Relaxed point defects in Zr3MnNbMoGe3 (Immm)

Each is one defect in a periodic cell, named by the atoms that it adds and removes. Nearby atoms may have rearranged, and its site needn't be the most stable one. Unless it was free, the lattice is the bulk crystal's, which may come from another functional.

One Zr vacancy (Ge36Mn12Mo12Nb12Zr35, net moment 0.4 μB), relaxed in r2SCAN:
107
Lattice="-11.2442 0 0 -11.2442 11.7235 0 -22.4885 0 -14.661" pbc="T T T"
Mn -28.111 0 -14.651
Nb -29.99 1.986 -14.653
Nb -26.232 1.986 -14.653
Mo -35.607 3.905 -14.657
Mo -31.858 3.905 -14.657
Mn -33.733 5.862 -14.658
Mo -35.607 7.818 -14.657
Mo -31.858 7.818 -14.657
Nb -41.234 9.737 -14.653
Nb -37.476 9.737 -14.653
Ge -29.999 0 -12.708
Ge -26.222 0 -12.708
Ge -22.488 0 -12.722
Ge -33.733 3.921 -12.71
Ge -29.981 3.922 -12.713
Ge -26.24 3.922 -12.713
Ge -37.484 7.801 -12.713
Ge -33.733 7.802 -12.71
Ge -29.981 7.801 -12.713
Zr -28.111 1.951 -12.073
Zr -24.367 1.962 -12.081
Zr -20.61 1.962 -12.081
Zr -31.857 5.862 -12.125
Zr -28.111 5.862 -12.113
Zr -24.364 5.862 -12.125
Zr -35.611 9.761 -12.081
Zr -31.854 9.761 -12.081
Zr -28.111 9.773 -12.073
Zr -26.239 0 -9.865
Zr -18.738 0 -9.865
Zr -29.991 3.898 -9.911
Zr -26.23 3.898 -9.911
Zr -22.488 3.912 -9.922
Zr -33.733 7.811 -9.922
Zr -29.991 7.826 -9.911
Zr -26.23 7.826 -9.911
Ge -24.306 1.893 -9.299
Ge -20.671 1.893 -9.299
Ge -16.866 1.94 -9.276
Ge -28.111 5.862 -9.265
Ge -24.365 5.862 -9.271
Ge -20.612 5.862 -9.271
Ge -31.915 9.831 -9.299
Ge -28.111 9.784 -9.276
Ge -24.306 9.831 -9.299
Mn -20.681 0 -7.348
Mn -16.866 0 -7.331
Mn -13.052 0 -7.348
Mo -18.76 1.945 -7.344
Mo -14.973 1.945 -7.344
Mo -22.488 1.99 -7.338
Nb -24.362 3.866 -7.338
Nb -20.615 3.866 -7.338
Nb -16.866 3.859 -7.334
Mn -26.236 5.862 -7.338
Mn -22.488 5.862 -7.334
Mn -18.741 5.862 -7.338
Nb -28.111 7.865 -7.334
Nb -24.362 7.858 -7.338
Nb -20.615 7.858 -7.338
Mo -22.488 9.733 -7.338
Mo -30.004 9.778 -7.344
Mo -26.217 9.778 -7.344
Ge -20.617 1.939 -5.383
Ge -16.866 1.932 -5.396
Ge -13.116 1.939 -5.383
Ge -24.365 5.862 -5.4
Ge -20.612 5.862 -5.4
Ge -16.866 5.862 -5.405
Ge -28.111 9.792 -5.396
Ge -24.36 9.785 -5.383
Ge -20.617 9.785 -5.383
Zr -14.988 0 -4.792
Zr -11.244 0 -4.779
Zr -7.501 0 -4.792
Zr -18.738 3.904 -4.748
Zr -14.995 3.904 -4.748
Zr -11.244 3.912 -4.733
Zr -22.488 7.812 -4.733
Zr -18.738 7.819 -4.748
Zr -14.995 7.819 -4.748
Zr -16.866 1.954 -2.586
Zr -13.115 1.958 -2.587
Zr -9.374 1.958 -2.587
Zr -24.359 9.766 -2.587
Zr -20.618 9.766 -2.587
Zr -16.866 9.77 -2.586
Zr -20.611 5.862 -2.544
Zr -16.866 5.862 -2.546
Zr -13.121 5.862 -2.544
Ge -11.244 0 -1.937
Ge -7.498 0 -1.932
Ge -3.746 0 -1.932
Ge -14.993 3.921 -1.944
Ge -11.244 3.928 -1.942
Ge -7.495 3.921 -1.944
Ge -18.74 7.803 -1.944
Ge -14.993 7.803 -1.944
Ge -11.244 7.796 -1.942
Mn -9.388 0 -0.004
Mn -1.857 0 -0.004
Nb -11.244 1.996 -0.006
Mo -5.622 3.901 -0.002
Mn -14.994 5.862 -0.001
Mn -7.495 5.862 -0.001
Mo -16.866 7.823 -0.002
Nb -11.244 9.727 -0.006

One Nb vacancy (Ge36Mn12Mo12Nb11Zr36, net moment 1 μB), relaxed in r2SCAN:
107
Lattice="-11.2442 0 0 -11.2442 11.7235 0 -22.4885 0 -14.661" pbc="T T T"
Ge -33.733 3.858 -12.774
Ge -29.979 3.904 -12.727
Ge -26.242 3.904 -12.727
Ge -37.462 7.777 -12.734
Ge -33.733 7.775 -12.713
Ge -30.003 7.777 -12.734
Ge -41.239 11.706 -12.733
Ge -37.471 11.706 -12.733
Ge -33.733 11.711 -12.715
Zr -28.111 1.922 -12.061
Zr -24.364 1.952 -12.077
Zr -20.613 1.952 -12.077
Zr -31.873 5.822 -12.121
Zr -24.349 5.822 -12.121
Zr -28.111 5.853 -12.136
Zr -28.111 9.742 -12.089
Zr -35.594 9.761 -12.068
Zr -31.871 9.761 -12.068
Zr -29.986 3.885 -9.92
Zr -26.235 3.885 -9.92
Zr -22.488 3.887 -9.937
Zr -33.733 7.793 -9.913
Zr -29.986 7.794 -9.925
Zr -26.236 7.794 -9.925
Zr -37.48 11.705 -9.878
Zr -33.733 11.702 -9.866
Zr -29.985 11.705 -9.878
Ge -24.361 1.921 -9.281
Ge -20.616 1.921 -9.281
Ge -16.866 1.917 -9.268
Ge -28.111 5.84 -9.271
Ge -24.362 5.839 -9.268
Ge -20.615 5.839 -9.268
Ge -31.857 9.762 -9.275
Ge -28.111 9.762 -9.282
Ge -24.364 9.762 -9.275
Mo -22.488 1.94 -7.33
Mo -18.747 1.94 -7.33
Mo -14.986 1.94 -7.33
Nb -24.356 3.85 -7.33
Nb -20.621 3.85 -7.33
Nb -16.866 3.851 -7.33
Mn -26.239 5.841 -7.33
Mn -22.488 5.844 -7.33
Mn -18.738 5.841 -7.33
Nb -28.111 7.833 -7.33
Nb -24.366 7.829 -7.33
Nb -20.611 7.829 -7.33
Mo -29.984 9.745 -7.33
Mo -26.238 9.745 -7.33
Mo -22.488 9.745 -7.33
Mn -31.855 11.704 -7.33
Mn -28.111 11.702 -7.33
Mn -24.366 11.704 -7.33
Ge -20.616 1.921 -5.38
Ge -16.866 1.917 -5.393
Ge -13.117 1.921 -5.38
Ge -24.362 5.839 -5.393
Ge -20.615 5.839 -5.393
Ge -16.866 5.84 -5.39
Ge -28.111 9.762 -5.379
Ge -24.364 9.762 -5.386
Ge -20.613 9.762 -5.386
Zr -26.236 11.705 -4.783
Zr -22.488 11.702 -4.795
Zr -18.741 11.705 -4.783
Zr -18.741 3.885 -4.741
Zr -14.991 3.885 -4.741
Zr -11.244 3.887 -4.724
Zr -22.488 7.793 -4.748
Zr -18.741 7.794 -4.736
Zr -14.991 7.794 -4.736
Zr -16.866 1.922 -2.6
Zr -13.119 1.952 -2.584
Zr -9.369 1.952 -2.584
Zr -16.866 9.742 -2.572
Zr -24.35 9.761 -2.593
Zr -20.627 9.761 -2.593
Zr -20.628 5.822 -2.54
Zr -13.104 5.822 -2.54
Zr -16.866 5.853 -2.525
Ge -14.998 3.904 -1.934
Ge -11.244 3.858 -1.887
Ge -7.49 3.904 -1.934
Ge -18.759 7.777 -1.927
Ge -14.974 7.777 -1.927
Ge -11.244 7.775 -1.948
Ge -22.488 11.711 -1.946
Ge -18.75 11.706 -1.928
Ge -14.983 11.706 -1.928
Mn -9.508 0.207 0
Mn -1.736 0.207 0
Nb -7.422 1.969 0
Nb -3.822 1.969 0
Mo -13.102 3.761 0
Mo -9.387 3.761 0
Mo -5.622 3.92 0
Mn -14.915 5.795 0
Mn -11.244 5.775 0
Mn -7.573 5.795 0
Mo -16.866 7.813 0
Mo -13.084 7.799 0
Mo -9.405 7.799 0
Nb -18.817 9.729 0
Nb -14.916 9.729 0
Nb -11.244 9.73 0
Mn -16.866 11.639 0

One Mo vacancy (Ge36Mn12Mo11Nb12Zr36, net moment 0.7 μB), relaxed in r2SCAN:
107
Lattice="-11.2442 0 0 -11.2442 11.7235 0 -22.4885 0 -14.661" pbc="T T T"
Ge -33.733 3.914 -12.704
Ge -29.982 3.918 -12.713
Ge -26.239 3.918 -12.713
Ge -37.478 7.796 -12.712
Ge -33.733 7.788 -12.714
Ge -29.987 7.796 -12.712
Ge -41.229 11.715 -12.727
Ge -37.481 11.715 -12.727
Ge -33.733 11.717 -12.741
Zr -28.111 1.947 -12.081
Zr -24.367 1.947 -12.079
Zr -20.61 1.947 -12.079
Zr -31.856 5.852 -12.107
Zr -28.111 5.861 -12.111
Zr -24.365 5.852 -12.107
Zr -35.601 9.764 -12.073
Zr -31.865 9.764 -12.073
Zr -28.111 9.761 -12.071
Zr -26.221 0.001 -9.873
Zr -22.488 0.002 -9.92
Zr -18.756 0.001 -9.873
Zr -29.971 3.907 -9.912
Zr -26.251 3.907 -9.912
Zr -22.488 3.885 -9.892
Zr -33.733 7.786 -9.916
Zr -29.991 7.824 -9.908
Zr -26.23 7.824 -9.908
Ge -24.368 1.945 -9.265
Ge -20.609 1.945 -9.265
Ge -16.866 1.927 -9.28
Ge -31.882 9.785 -9.276
Ge -28.111 9.798 -9.265
Ge -24.339 9.785 -9.276
Ge -24.372 5.841 -9.238
Ge -20.605 5.841 -9.238
Ge -28.111 5.875 -9.25
Mn -20.804 0.152 -7.33
Mn -12.929 0.152 -7.33
Mo -18.721 1.913 -7.33
Mo -15.012 1.913 -7.33
Nb -24.396 3.794 -7.33
Nb -20.581 3.794 -7.33
Nb -16.866 3.864 -7.33
Mn -22.488 5.748 -7.33
Mn -26.247 5.875 -7.33
Mn -18.73 5.875 -7.33
Nb -28.111 7.896 -7.33
Nb -24.344 7.851 -7.33
Nb -20.633 7.851 -7.33
Mo -30.043 9.811 -7.33
Mo -26.178 9.811 -7.33
Mo -22.488 9.767 -7.33
Mn -28.111 11.687 -7.33
Ge -20.609 1.945 -5.396
Ge -16.866 1.927 -5.381
Ge -13.124 1.945 -5.396
Ge -24.372 5.841 -5.423
Ge -20.605 5.841 -5.423
Ge -16.866 5.875 -5.411
Ge -28.111 9.798 -5.396
Ge -24.339 9.785 -5.385
Ge -20.638 9.785 -5.385
Zr -14.977 0.001 -4.788
Zr -7.511 0.001 -4.788
Zr -11.244 3.885 -4.769
Zr -18.747 7.824 -4.753
Zr -14.986 7.824 -4.753
Zr -11.244 0.002 -4.741
Zr -18.726 3.907 -4.749
Zr -15.006 3.907 -4.749
Zr -22.488 7.786 -4.745
Zr -16.866 1.947 -2.58
Zr -13.122 1.947 -2.582
Zr -9.366 1.947 -2.582
Zr -20.612 5.852 -2.554
Zr -13.121 5.852 -2.554
Zr -24.356 9.764 -2.588
Zr -20.621 9.764 -2.588
Zr -16.866 9.761 -2.59
Zr -16.866 5.861 -2.55
Ge -11.244 3.914 -1.957
Ge -14.995 3.918 -1.948
Ge -7.494 3.918 -1.948
Ge -18.743 7.796 -1.949
Ge -14.99 7.796 -1.949
Ge -11.244 7.788 -1.947
Ge -22.488 11.717 -1.92
Ge -18.74 11.715 -1.934
Ge -14.992 11.715 -1.934
Nb -11.244 1.992 0
Nb -7.491 1.987 0
Nb -3.753 1.987 0
Mo -13.117 3.901 0
Mo -9.371 3.901 0
Mo -5.622 3.909 0
Mn -11.244 5.849 0
Mn -14.992 5.858 0
Mn -7.497 5.858 0
Mo -16.866 7.81 0
Mo -13.117 7.805 0
Mo -9.371 7.805 0
Nb -18.744 9.721 0
Nb -14.989 9.721 0
Nb -11.244 9.719 0
Mn -20.612 11.72 0
Mn -16.866 11.711 0
Mn -13.121 11.72 0

One Mn vacancy (Ge36Mn11Mo12Nb12Zr36, net moment 3.3 μB), relaxed in r2SCAN:
107
Lattice="-11.2442 0 0 -11.2442 11.7235 0 -22.4885 0 -14.661" pbc="T T T"
Ge -29.985 0 -12.719
Ge -26.236 0 -12.719
Ge -22.488 0 -12.725
Ge -33.733 3.925 -12.727
Ge -29.982 3.92 -12.717
Ge -26.239 3.92 -12.717
Ge -37.483 7.804 -12.717
Ge -33.733 7.798 -12.727
Ge -29.982 7.804 -12.717
Zr -28.111 1.956 -12.067
Zr -24.361 1.956 -12.073
Zr -20.616 1.956 -12.073
Zr -31.852 5.862 -12.127
Zr -28.111 5.862 -12.121
Zr -24.369 5.862 -12.127
Zr -35.605 9.768 -12.073
Zr -31.86 9.768 -12.073
Zr -28.111 9.768 -12.067
Zr -22.488 3.908 -9.951
Zr -33.733 7.816 -9.951
Zr -26.231 0 -9.859
Zr -22.488 0 -9.881
Zr -18.746 0 -9.859
Zr -29.989 3.914 -9.925
Zr -26.232 3.914 -9.925
Zr -29.989 7.809 -9.925
Zr -26.232 7.809 -9.925
Ge -16.866 1.945 -9.261
Ge -24.356 1.951 -9.271
Ge -20.621 1.951 -9.271
Ge -28.111 5.862 -9.269
Ge -24.35 5.862 -9.273
Ge -20.627 5.862 -9.273
Ge -31.865 9.773 -9.271
Ge -28.111 9.778 -9.261
Ge -24.356 9.773 -9.271
Mn -20.612 0 -7.33
Mn -16.866 0 -7.33
Mn -13.121 0 -7.33
Mo -22.488 2.001 -7.33
Mo -18.77 2.011 -7.33
Mo -14.963 2.011 -7.33
Nb -24.283 3.92 -7.33
Nb -20.694 3.92 -7.33
Nb -16.866 3.891 -7.33
Mn -26.206 5.862 -7.33
Mn -18.771 5.862 -7.33
Nb -28.111 7.833 -7.33
Nb -24.283 7.804 -7.33
Nb -20.694 7.804 -7.33
Mo -30.014 9.712 -7.33
Mo -26.207 9.712 -7.33
Mo -22.488 9.722 -7.33
Ge -16.866 1.945 -5.4
Ge -20.621 1.951 -5.39
Ge -13.112 1.951 -5.39
Ge -24.35 5.862 -5.388
Ge -20.627 5.862 -5.388
Ge -16.866 5.862 -5.392
Ge -28.111 9.778 -5.4
Ge -24.356 9.773 -5.39
Ge -20.621 9.773 -5.39
Zr -14.987 0 -4.802
Zr -11.244 0 -4.78
Zr -7.502 0 -4.802
Zr -18.745 3.914 -4.736
Zr -14.988 3.914 -4.736
Zr -11.244 3.908 -4.71
Zr -22.488 7.816 -4.71
Zr -18.745 7.809 -4.736
Zr -14.988 7.809 -4.736
Zr -16.866 1.956 -2.594
Zr -13.117 1.956 -2.588
Zr -9.372 1.956 -2.588
Zr -24.361 9.768 -2.588
Zr -20.616 9.768 -2.588
Zr -16.866 9.768 -2.594
Zr -20.608 5.862 -2.534
Zr -16.866 5.862 -2.54
Zr -13.125 5.862 -2.534
Ge -11.244 0 -1.936
Ge -7.496 0 -1.942
Ge -3.748 0 -1.942
Ge -14.995 3.92 -1.944
Ge -11.244 3.925 -1.934
Ge -7.493 3.92 -1.944
Ge -18.738 7.804 -1.944
Ge -14.995 7.804 -1.944
Ge -11.244 7.798 -1.934
Mn -9.37 0 0
Mn -5.622 0 0
Mn -1.875 0 0
Nb -11.244 1.989 0
Nb -7.493 1.986 0
Nb -3.751 1.986 0
Mo -13.123 3.9 0
Mo -9.366 3.9 0
Mo -5.622 3.9 0
Mn -14.997 5.862 0
Mn -11.244 5.862 0
Mn -7.492 5.862 0
Mo -16.866 7.823 0
Mo -13.123 7.823 0
Mo -9.366 7.823 0
Nb -18.737 9.738 0
Nb -14.995 9.738 0
Nb -11.244 9.735 0

One Ge vacancy (Ge35Mn12Mo12Nb12Zr36, net moment 0.2 μB), relaxed in r2SCAN:
107
Lattice="-11.2442 0 0 -11.2442 11.7235 0 -22.4885 0 -14.661" pbc="T T T"
Nb -33.733 1.942 -14.62
Nb -33.733 9.782 -14.62
Ge -30.023 0 -12.726
Ge -26.199 0 -12.726
Ge -33.733 3.909 -12.718
Ge -29.984 3.925 -12.724
Ge -26.238 3.925 -12.724
Ge -37.482 7.799 -12.724
Ge -33.733 7.815 -12.718
Ge -29.984 7.799 -12.724
Zr -28.111 1.948 -12.09
Zr -24.372 1.976 -12.087
Zr -20.605 1.976 -12.087
Zr -31.863 5.862 -12.127
Zr -28.111 5.862 -12.126
Zr -24.358 5.862 -12.127
Zr -35.616 9.748 -12.087
Zr -31.849 9.748 -12.087
Zr -28.111 9.776 -12.09
Zr -26.226 0 -9.891
Zr -22.488 0 -9.896
Zr -18.751 0 -9.891
Zr -29.987 3.904 -9.926
Zr -26.234 3.904 -9.926
Zr -22.488 3.904 -9.926
Zr -33.733 7.82 -9.926
Zr -29.987 7.82 -9.926
Zr -26.234 7.82 -9.926
Ge -24.358 1.94 -9.287
Ge -20.619 1.94 -9.287
Ge -16.866 1.936 -9.286
Ge -28.111 5.862 -9.271
Ge -24.366 5.862 -9.266
Ge -20.611 5.862 -9.266
Ge -31.863 9.783 -9.287
Ge -28.111 9.788 -9.286
Ge -24.358 9.783 -9.287
Mn -20.62 0 -7.344
Mn -16.866 0 -7.344
Mn -13.112 0 -7.344
Mo -22.488 1.947 -7.338
Mo -18.746 1.952 -7.34
Mo -14.987 1.952 -7.34
Nb -24.359 3.868 -7.335
Nb -20.618 3.868 -7.335
Nb -16.866 3.867 -7.339
Mn -26.234 5.862 -7.335
Mn -22.488 5.862 -7.331
Mn -18.743 5.862 -7.335
Nb -28.111 7.857 -7.339
Nb -24.359 7.856 -7.335
Nb -20.618 7.856 -7.335
Mo -29.99 9.772 -7.34
Mo -26.231 9.772 -7.34
Mo -22.488 9.777 -7.338
Ge -20.616 1.938 -5.391
Ge -16.866 1.939 -5.394
Ge -13.117 1.938 -5.391
Ge -24.361 5.862 -5.398
Ge -20.616 5.862 -5.398
Ge -16.866 5.862 -5.403
Ge -28.111 9.784 -5.394
Ge -24.361 9.786 -5.391
Ge -20.616 9.786 -5.391
Zr -14.993 0 -4.798
Zr -11.244 0 -4.783
Zr -7.495 0 -4.798
Zr -18.741 3.907 -4.75
Zr -14.992 3.907 -4.75
Zr -11.244 3.904 -4.739
Zr -22.488 7.819 -4.739
Zr -18.741 7.817 -4.75
Zr -14.992 7.817 -4.75
Zr -13.117 1.949 -2.588
Zr -9.371 1.949 -2.588
Zr -16.866 1.964 -2.586
Zr -24.361 9.774 -2.588
Zr -20.616 9.774 -2.588
Zr -16.866 9.759 -2.586
Zr -20.626 5.862 -2.54
Zr -16.866 5.862 -2.538
Zr -13.106 5.862 -2.54
Ge -7.487 0 -1.954
Ge -3.758 0 -1.954
Ge -11.244 0 -1.919
Ge -14.985 3.926 -1.943
Ge -11.244 3.91 -1.933
Ge -7.504 3.926 -1.943
Ge -18.748 7.797 -1.943
Ge -14.985 7.797 -1.943
Ge -11.244 7.814 -1.933
Mn -9.355 0 -0.041
Mn -5.622 0 -0.001
Mn -1.889 0 -0.041
Nb -7.499 1.986 -0.005
Nb -3.746 1.986 -0.005
Mo -13.102 3.885 0.001
Mo -9.387 3.885 0.001
Mo -5.622 3.908 -0.006
Mn -14.972 5.862 -0.003
Mn -11.244 5.862 0.001
Mn -7.517 5.862 -0.003
Mo -16.866 7.816 -0.006
Mo -13.102 7.839 0.001
Mo -9.387 7.839 0.001
Nb -18.743 9.737 -0.005
Nb -14.99 9.737 -0.005
